Relaxed structures: R-3m Ti8C5(01-12) on P63/mmc C(0001)

2 cells of Ti8C5(01-12) on 15 of C(0001), with [20-2-1] along [7-5-20]; the film is strained by +4.3% and +1.1% in the plane and −2.2% along its normal. The learned potential PET-MAD placed the film on the substrate, for up to three pairs of terminations. DFT then relaxed up to 6 Å on each side of the interface, with the rest of the substrate held and the rest of the film rigid, and the same atoms of each slab alone.

The strained slab of R-3m Ti8C5(01-12) alone (30 C and 48 Ti atoms), relaxed in r2SCAN+rVV10:
78
Lattice="-2.456 8.5078 0 -8.596 -2.1269 0 0 0 24" pbc="T T F"
C -8.628 -1.788 6.676
C -2.825 1.951 6.677
C -5.558 3.529 6.676
C -8.351 5.141 6.676
Ti -6.547 -1.339 6.844
Ti -2.129 -0.068 6.832
Ti -4.87 1.564 6.85
Ti -0.726 2.361 6.801
Ti -7.655 3.122 6.832
Ti -3.477 3.978 6.844
Ti -10.396 4.755 6.85
Ti -6.252 5.552 6.801
C -6.487 -1.237 8.834
Ti -4.293 -0.791 8.849
C -2.18 -0.156 8.831
Ti -7.199 0.887 8.849
Ti -9.819 2.399 8.849
C -7.705 3.035 8.831
C -3.417 4.081 8.834
Ti -4.129 6.204 8.849
Ti -8.667 -1.677 8.86
C -9.246 0.366 8.86
Ti -2.709 1.973 8.86
Ti -5.597 3.64 8.86
Ti -8.235 5.163 8.86
C -6.176 5.683 8.86
Ti -6.406 -1.094 10.941
C -4.317 -0.667 10.947
Ti -2.233 -0.247 10.95
Ti -9.182 0.477 10.939
C -7.078 0.929 10.947
C -9.843 2.524 10.947
Ti -7.759 2.944 10.95
Ti -3.336 4.224 10.941
Ti -6.112 5.794 10.939
C -4.008 6.247 10.947
Ti -4.978 1.375 10.955
Ti -10.504 4.566 10.955
Ti -4.342 -0.569 13.033
Ti -6.976 0.969 13.032
C -4.917 1.481 13.046
Ti -9.868 2.621 13.033
C -10.443 4.672 13.046
Ti -3.906 6.287 13.032
Ti -8.561 -1.789 13.066
C -6.451 -1.175 13.058
C -2.16 -0.12 13.059
Ti -2.858 2.005 13.066
C -7.686 3.071 13.059
Ti -5.491 3.528 13.066
C -3.381 4.142 13.058
Ti -8.384 5.196 13.066
C -8.592 -1.691 15.144
Ti -6.495 -1.251 15.147
Ti -2.096 -0.011 15.129
Ti -9.256 0.348 15.093
Ti -4.856 1.589 15.139
C -2.758 2.029 15.146
Ti -7.622 3.179 15.129
C -5.523 3.626 15.144
Ti -3.425 4.066 15.147
Ti -10.382 4.779 15.139
C -8.284 5.219 15.146
Ti -6.186 5.665 15.093
Ti -4.239 -0.731 17.121
Ti -7.169 0.959 17.121
Ti -9.765 2.459 17.121
Ti -4.099 6.276 17.121
Ti -8.634 -1.58 17.178
C -9.197 0.448 17.242
Ti -2.639 2.052 17.179
Ti -5.564 3.738 17.178
Ti -8.165 5.242 17.179
C -6.127 5.765 17.242
C -6.418 -1.123 17.309
C -2.15 -0.119 17.313
C -7.676 3.071 17.313
C -3.348 4.194 17.309

The interface (150 C and 48 Ti atoms), relaxed in r2SCAN+rVV10:
198
Lattice="-2.456 8.5078 0 -8.596 -2.1269 0 0 0 38.4" pbc="T T F"
C -8.615 -0.713 7.383
C -6.159 -0.713 7.383
C -3.703 -0.713 7.383
C -7.387 -0.005 7.383
C -4.931 -0.005 7.383
C -2.475 -0.005 7.383
C -0.019 -0.005 7.383
C -7.387 1.413 7.383
C -4.931 1.414 7.383
C -2.475 1.414 7.383
C -8.615 2.122 7.383
C -6.159 2.122 7.383
C -3.703 2.122 7.383
C -1.247 2.122 7.383
C -8.615 3.541 7.383
C -6.159 3.54 7.383
C -3.703 3.541 7.383
C -1.247 3.541 7.383
C -9.843 4.249 7.383
C -7.387 4.249 7.383
C -4.931 4.249 7.383
C -2.475 4.249 7.383
C -9.843 5.668 7.383
C -7.387 5.668 7.383
C -4.931 5.668 7.383
C -2.475 5.668 7.383
C -8.615 6.376 7.383
C -6.159 6.376 7.383
C -3.703 6.376 7.383
C -3.703 7.794 7.383
C -7.374 -1.42 10.887
C -7.374 -0.002 10.887
C -4.918 -0.002 10.887
C -2.462 -0.002 10.887
C -0.006 -0.002 10.887
C -8.602 0.707 10.887
C -6.146 0.707 10.887
C -3.69 0.707 10.887
C -1.234 0.707 10.887
C -8.602 2.125 10.887
C -6.146 2.125 10.887
C -3.69 2.125 10.887
C -1.234 2.125 10.887
C -9.83 2.834 10.887
C -7.374 2.834 10.887
C -4.918 2.834 10.887
C -2.462 2.834 10.887
C -9.83 4.252 10.887
C -7.374 4.252 10.887
C -4.918 4.252 10.887
C -2.462 4.252 10.887
C -8.602 4.961 10.887
C -6.146 4.961 10.887
C -3.69 4.961 10.887
C -8.602 6.379 10.887
C -6.146 6.379 10.887
C -3.69 6.379 10.887
C -7.374 7.088 10.887
C -4.918 7.088 10.887
C -2.462 7.088 10.887
C -8.65 -0.663 14.181
C -6.196 -0.66 14.181
C -3.74 -0.658 14.183
C -2.512 0.048 14.184
C -0.055 0.047 14.182
C -7.426 0.05 14.183
C -4.971 0.052 14.183
C -7.425 1.467 14.184
C -4.965 1.469 14.182
C -2.509 1.465 14.183
C -8.655 2.178 14.186
C -6.197 2.175 14.185
C -3.738 2.177 14.184
C -1.283 2.176 14.184
C -8.649 3.595 14.188
C -6.194 3.592 14.187
C -3.737 3.594 14.183
C -1.283 3.593 14.184
C -9.88 4.303 14.186
C -7.423 4.304 14.189
C -4.968 4.302 14.185
C -2.512 4.306 14.184
C -9.877 5.719 14.183
C -7.422 5.721 14.187
C -4.969 5.719 14.183
C -2.512 5.722 14.182
C -8.652 6.431 14.185
C -6.197 6.433 14.185
C -3.744 6.43 14.182
C -3.738 7.846 14.182
C -7.291 -1.425 17.477
C -7.288 -0.007 17.473
C -4.832 -0.006 17.48
C -2.377 -0.008 17.519
C -8.514 0.702 17.508
C -6.061 0.703 17.477
C -3.605 0.703 17.509
C -1.146 0.698 17.505
C -8.513 2.12 17.521
C -6.055 2.12 17.499
C -3.602 2.123 17.493
C -1.145 2.118 17.523
C -9.74 2.828 17.501
C -7.284 2.829 17.539
C -4.831 2.833 17.479
C -2.373 2.832 17.509
C -9.742 4.246 17.509
C -4.828 4.248 17.498
C -2.373 4.248 17.484
C -7.29 4.25 17.543
C -8.516 4.958 17.528
C -6.057 4.959 17.534
C -3.6 4.957 17.475
C -10.973 6.372 17.469
C -8.517 6.377 17.501
C -6.062 6.378 17.507
C -3.605 6.376 17.477
C -7.288 7.084 17.491
C -4.831 7.082 17.504
C -2.375 7.082 17.481
C -8.526 -2.11 20.624
C -5.453 3.212 20.637
Ti -9.032 0.003 20.732
C -7.014 0.516 20.687
Ti -4.969 1.043 20.735
Ti -7.567 2.555 20.736
Ti -3.372 3.831 20.723
C -1.214 4.176 20.66
Ti -5.963 5.314 20.723
C -3.943 5.83 20.684
Ti -1.898 6.379 20.74
C -6.747 7.355 20.659
Ti -4.503 7.869 20.735
Ti -6.458 -1.494 20.763
Ti -4.183 -0.971 22.767
Ti -6.948 0.625 22.822
C -4.851 1.067 22.773
Ti -2.756 1.499 22.772
Ti -9.711 2.226 22.765
C -7.612 2.663 22.776
Ti -5.515 3.103 22.786
C -10.377 4.261 22.778
Ti -8.282 4.691 22.778
Ti -3.878 5.944 22.82
C -4.544 7.978 22.774
Ti -2.449 8.424 22.79
C -8.521 -2.098 24.875
C -4.22 -1.032 24.879
Ti -2.111 -0.417 24.864
Ti -4.74 1.102 24.865
C -2.686 1.625 24.883
C -9.746 2.157 24.879
Ti -0.635 2.151 24.9
Ti -7.637 2.773 24.866
C -5.449 3.218 24.874
Ti -3.255 3.665 24.901
Ti -10.269 4.294 24.866
C -8.212 4.815 24.885
Ti -6.159 5.341 24.901
Ti -8.781 6.856 24.899
Ti -8.444 -1.967 26.983
C -6.354 -1.541 26.982
C -9.12 0.053 26.982
Ti -7.019 0.499 26.989
Ti -2.62 1.741 26.986
Ti -9.791 2.076 26.991
Ti -5.374 3.351 26.983
C -3.284 3.777 26.982
Ti -8.146 4.931 26.986
C -6.05 5.371 26.982
Ti -3.95 5.817 26.989
Ti -6.721 7.394 26.991
Ti -4.898 1.123 29.049
Ti -10.424 4.314 29.049
C -8.506 -2.075 29.087
Ti -6.386 -1.443 29.061
C -4.188 -0.98 29.094
Ti -9.02 0.078 29.061
C -6.957 0.605 29.081
C -9.714 2.21 29.094
Ti -7.539 2.647 29.05
C -5.436 3.243 29.087
Ti -3.316 3.875 29.061
Ti -5.95 5.396 29.061
C -3.887 5.923 29.081
Ti -4.469 7.964 29.05
Ti -2.732 1.544 31.003
Ti -8.258 4.734 31.003
Ti -4.138 -0.891 31.072
Ti -6.89 0.722 31.131
Ti -9.664 2.3 31.072
Ti -5.479 3.166 31.076
Ti -3.82 6.039 31.131
Ti -11.005 6.357 31.076
C -2.043 -0.449 31.256
C -4.801 1.141 31.255
C -7.57 2.741 31.256
C -10.327 4.332 31.255

The strained slab of R-3m Ti8C5(01-12) alone (30 C and 48 Ti atoms), relaxed in r2SCAN+rVV10:
78
Lattice="-2.456 8.5078 0 -8.596 -2.1269 0 0 0 24" pbc="T T F"
C -7.021 0.511 6.726
C -5.467 3.201 6.666
C -1.217 4.182 6.689
C -3.951 5.828 6.727
C -10.993 6.392 6.665
C -6.743 7.372 6.69
Ti -6.459 -1.494 6.842
Ti -9.038 -0.004 6.842
Ti -4.977 1.045 6.808
Ti -7.58 2.547 6.808
Ti -3.389 3.823 6.842
Ti -5.968 5.313 6.842
Ti -1.907 6.362 6.808
Ti -4.51 7.864 6.808
Ti -4.197 -0.979 8.822
C -4.864 1.058 8.845
Ti -2.771 1.492 8.848
Ti -9.723 2.211 8.822
C -7.625 2.653 8.845
C -10.39 4.249 8.845
Ti -8.297 4.682 8.848
C -4.555 7.971 8.844
Ti -6.962 0.613 8.882
Ti -5.529 3.095 8.851
Ti -3.892 5.93 8.882
Ti -2.459 8.412 8.851
C -8.535 -2.111 10.936
C -4.233 -1.042 10.942
Ti -2.123 -0.429 10.931
Ti -4.758 1.092 10.931
C -2.7 1.614 10.949
C -9.759 2.149 10.942
Ti -7.649 2.761 10.931
C -5.465 3.206 10.936
Ti -10.284 4.282 10.931
C -8.227 4.804 10.949
Ti -0.648 2.14 10.962
Ti -3.27 3.654 10.962
Ti -6.174 5.33 10.962
Ti -8.796 6.845 10.962
Ti -8.46 -1.982 13.044
C -6.371 -1.556 13.043
C -9.136 0.039 13.043
Ti -2.637 1.726 13.047
Ti -5.391 3.336 13.044
C -3.301 3.762 13.043
Ti -8.163 4.916 13.047
C -6.066 5.356 13.043
Ti -7.036 0.484 13.05
Ti -1.212 4.188 13.052
Ti -3.966 5.802 13.05
Ti -6.738 7.379 13.052
C -8.523 -2.09 15.149
Ti -6.403 -1.458 15.122
Ti -9.037 0.063 15.122
C -6.974 0.591 15.142
Ti -4.915 1.108 15.11
Ti -7.556 2.632 15.111
C -5.453 3.228 15.149
Ti -3.333 3.86 15.122
Ti -10.44 4.299 15.11
Ti -5.967 5.381 15.122
C -3.904 5.908 15.142
Ti -4.486 7.949 15.111
C -4.205 -0.995 15.155
C -9.731 2.196 15.155
Ti -4.154 -0.906 17.133
Ti -2.749 1.529 17.064
Ti -9.68 2.285 17.133
Ti -5.496 3.152 17.137
Ti -8.275 4.719 17.064
Ti -11.022 6.342 17.137
Ti -6.907 0.707 17.192
Ti -3.837 6.024 17.192
C -2.06 -0.464 17.317
C -4.818 1.127 17.317
C -7.586 2.726 17.317
C -10.344 4.317 17.317
